Relaxed surfaces of Ti3NiSi3 (C2/m)

Miller indices refer to the conventional cell with roughly a = 9.4 Å, b = 3.7 Å, c = 12.3 Å, beta = 109.7°. A slab's termination, or an adsorbate's site, needn't be the most stable one. Unless it was free, the lattice is the bulk crystal's, which may come from another functional.

A (20-1) slab (4 Ni, 12 Si and 12 Ti atoms), relaxed in r2SCAN:
28
Lattice="3.6682 0 0 1.8341 11.5356 0 0 0 22.5811" pbc="T T F"
Si 3.668 5.343 7.549
Ti 1.834 7.139 7.539
Ti 1.834 10.689 7.849
Si 1.834 0.922 8.047
Ti 3.668 2.694 7.999
Si 3.668 8.891 7.998
Ni 1.834 4.568 8.528
Ni 3.668 6.986 9.328
Si 1.834 2.636 9.844
Si 3.668 10.624 9.752
Ti 1.834 8.859 10.131
Ti 3.668 0.851 10.26
Si 1.834 6.222 10.254
Ti 3.668 4.305 10.495
Ti 3.668 6.996 12.086
Si 1.834 5.08 12.327
Ti 3.668 10.451 12.321
Ti 1.834 2.443 12.451
Si 1.834 8.666 12.737
Si 3.668 0.678 12.829
Ni 3.668 4.316 13.253
Ni 1.834 6.734 14.054
Si 1.834 10.38 14.534
Si 3.668 2.411 14.583
Ti 3.668 8.608 14.582
Ti 1.834 0.613 14.732
Ti 1.834 4.163 15.042
Si 3.668 5.959 15.032

A (20-1) slab with O added as an adsorbate (8 Ni, 1 O, 24 Si and 24 Ti atoms), relaxed in r2SCAN with the first 28 atoms held:
57
Lattice="7.3363 0 0 1.8341 11.5356 0 0 0 22.5811" pbc="T T F"
Si 3.668 5.343 6.299
Si 7.336 5.343 6.299
Ti 1.834 7.139 6.289
Ti 5.502 7.139 6.289
Ti 1.834 10.689 6.599
Ti 5.502 10.689 6.599
Ti 3.668 2.694 6.749
Ti 7.336 2.694 6.749
Si 3.668 8.891 6.748
Si 7.336 8.891 6.748
Si 1.834 0.922 6.797
Si 5.502 0.922 6.797
Ni 1.834 4.568 7.278
Ni 5.502 4.568 7.278
Ni 3.668 6.986 8.078
Ni 7.336 6.986 8.078
Si 3.668 10.624 8.502
Si 7.336 10.624 8.502
Si 1.834 2.636 8.594
Si 5.502 2.636 8.594
Ti 1.834 8.859 8.881
Ti 5.502 8.859 8.881
Ti 3.668 0.851 9.01
Ti 7.336 0.851 9.01
Si 1.834 6.222 9.004
Si 5.502 6.222 9.004
Ti 3.668 4.305 9.245
Ti 7.336 4.305 9.245
Ti 3.67 7.003 10.796
Ti 7.334 7.009 10.785
Si 1.804 5.057 11.055
Si 5.532 5.059 11.057
Ti 3.65 10.44 11.092
Ti 7.353 10.44 11.086
Ti 1.827 2.455 11.196
Ti 5.509 2.458 11.196
Si 3.67 0.657 11.548
Si 1.828 8.624 11.515
Si 5.508 8.634 11.512
Si 7.333 0.696 11.596
Ni 3.668 4.464 12.037
Ni 7.337 4.441 12.165
Ni 1.772 6.607 12.795
Ni 5.564 6.613 12.795
Si 3.664 2.383 13.169
Si 7.339 2.469 13.348
Ti 3.671 8.629 13.34
Si 1.811 10.363 13.285
Si 5.525 10.375 13.285
Ti 7.333 8.531 13.369
Ti 1.82 0.609 13.484
Ti 5.515 0.632 13.49
Si 3.669 6.151 13.836
Ti 2.014 4.14 13.987
Ti 5.321 4.137 13.984
Si 7.335 5.892 14.042
O 3.669 4.878 14.998

A (20-1) slab with O added as an adsorbate (8 Ni, 1 O, 24 Si and 24 Ti atoms), relaxed in r2SCAN with the first 28 atoms held:
57
Lattice="7.3363 0 0 1.8341 11.5356 0 0 0 22.5811" pbc="T T F"
Si 3.668 5.343 6.299
Si 7.336 5.343 6.299
Ti 1.834 7.139 6.289
Ti 5.502 7.139 6.289
Ti 1.834 10.689 6.599
Ti 5.502 10.689 6.599
Ti 3.668 2.694 6.749
Ti 7.336 2.694 6.749
Si 3.668 8.891 6.748
Si 7.336 8.891 6.748
Si 1.834 0.922 6.797
Si 5.502 0.922 6.797
Ni 1.834 4.568 7.278
Ni 5.502 4.568 7.278
Ni 3.668 6.986 8.078
Ni 7.336 6.986 8.078
Si 3.668 10.624 8.502
Si 7.336 10.624 8.502
Si 1.834 2.636 8.594
Si 5.502 2.636 8.594
Ti 1.834 8.859 8.881
Ti 5.502 8.859 8.881
Ti 3.668 0.851 9.01
Ti 7.336 0.851 9.01
Si 1.834 6.222 9.004
Si 5.502 6.222 9.004
Ti 3.668 4.305 9.245
Ti 7.336 4.305 9.245
Ti 3.671 6.999 10.817
Ti 7.333 6.998 10.821
Si 1.835 5.063 11.048
Ti 5.502 2.398 11.097
Si 5.502 5.045 11.05
Ti 3.668 10.417 11.099
Ti 7.336 10.434 11.113
Ti 1.835 2.454 11.203
Si 1.837 8.623 11.518
Si 5.499 8.62 11.526
Si 3.647 0.648 11.577
Si 7.358 0.648 11.576
Ni 3.66 4.452 12.073
Ni 7.346 4.455 12.075
Ni 1.832 6.625 12.798
Ni 5.501 6.594 12.821
Si 3.802 2.459 13.081
Si 7.203 2.459 13.079
Si 1.869 10.381 13.287
Si 5.467 10.381 13.29
Ti 3.666 8.52 13.372
Ti 7.338 8.544 13.367
Ti 5.503 0.626 13.5
Ti 1.834 0.92 13.816
Ti 5.505 4.165 13.901
Si 3.621 5.917 13.949
Si 7.38 5.929 13.948
Ti 1.832 3.817 14.097
O 1.834 2.236 15.118

A (001) slab with O added as an adsorbate (6 Ni, 1 O, 18 Si and 18 Ti atoms), relaxed in r2SCAN with the first 21 atoms held:
43
Lattice="5.5022 4.6812 0 -5.5022 4.6812 0 0 0 24.4819" pbc="T T F"
Si -3.668 5.313 5.991
Si 0 5.313 5.991
Si 3.668 5.313 5.991
Ti -1.834 3.378 6.335
Ti 1.834 3.378 6.335
Ti 0 8.059 6.335
Ti 0 1.347 7.804
Ti -1.834 6.028 7.804
Ti 1.834 6.028 7.804
Si -3.668 3.994 7.952
Si 0 3.994 7.952
Si 3.668 3.994 7.952
Ti -1.834 3.306 9.575
Ti 1.834 3.306 9.575
Ti 0 7.987 9.575
Ni -3.668 5.233 9.87
Ni 0 5.233 9.87
Ni 3.668 5.233 9.87
Si 0 1.599 10.429
Si -1.834 6.28 10.429
Si 1.834 6.28 10.429
Si -0.012 3.658 11.546
Si 3.679 3.659 11.546
Si -3.668 3.663 11.554
Ni 0.007 0.028 12.141
Ni -1.841 4.709 12.14
Ni 1.834 4.684 12.074
Ti -1.809 1.959 12.393
Ti 1.834 1.955 12.438
Ti -0.026 6.641 12.392
Si 1.833 5.917 13.926
Si -0.035 1.269 14.079
Si -1.799 5.95 14.079
Ti -3.668 3.925 14.177
Ti -0.031 3.92 14.167
Ti 3.697 3.921 14.168
Ti -2.003 1.817 15.748
Ti 1.834 1.795 15.708
Ti 0.168 6.498 15.75
Si 1.833 4.393 15.896
Si -1.801 4.605 16.024
Si -0.033 9.286 16.023
O 1.833 5.89 16.795

A (001) slab with O added as an adsorbate (6 Ni, 1 O, 18 Si and 18 Ti atoms), relaxed in r2SCAN with the first 21 atoms held:
43
Lattice="5.5022 4.6812 0 -5.5022 4.6812 0 0 0 24.4819" pbc="T T F"
Si -3.668 5.313 5.991
Si 0 5.313 5.991
Si 3.668 5.313 5.991
Ti -1.834 3.378 6.335
Ti 1.834 3.378 6.335
Ti 0 8.059 6.335
Ti 0 1.347 7.804
Ti -1.834 6.028 7.804
Ti 1.834 6.028 7.804
Si -3.668 3.994 7.952
Si 0 3.994 7.952
Si 3.668 3.994 7.952
Ti -1.834 3.306 9.575
Ti 1.834 3.306 9.575
Ti 0 7.987 9.575
Ni -3.668 5.233 9.87
Ni 0 5.233 9.87
Ni 3.668 5.233 9.87
Si 0 1.599 10.429
Si -1.834 6.28 10.429
Si 1.834 6.28 10.429
Si -0.001 3.659 11.55
Si 3.669 3.659 11.55
Si -3.668 3.658 11.553
Ni -0.001 0.025 12.119
Ni -1.833 4.706 12.119
Ni 1.834 4.702 12.11
Ti -1.821 1.957 12.418
Ti 1.834 1.956 12.395
Ti -0.013 6.638 12.418
Si 1.834 5.947 14.011
Si 0.032 1.268 14.054
Si -1.866 5.949 14.054
Ti -3.668 3.875 14.188
Ti -0.011 3.947 14.157
Ti 3.679 3.947 14.157
Ti -1.841 1.856 15.652
Ti 0.007 6.537 15.652
Ti 1.834 1.914 15.803
Si -1.809 4.599 15.986
Si -0.025 9.28 15.986
Si 1.834 4.709 16.126
O 1.834 3.282 17.02
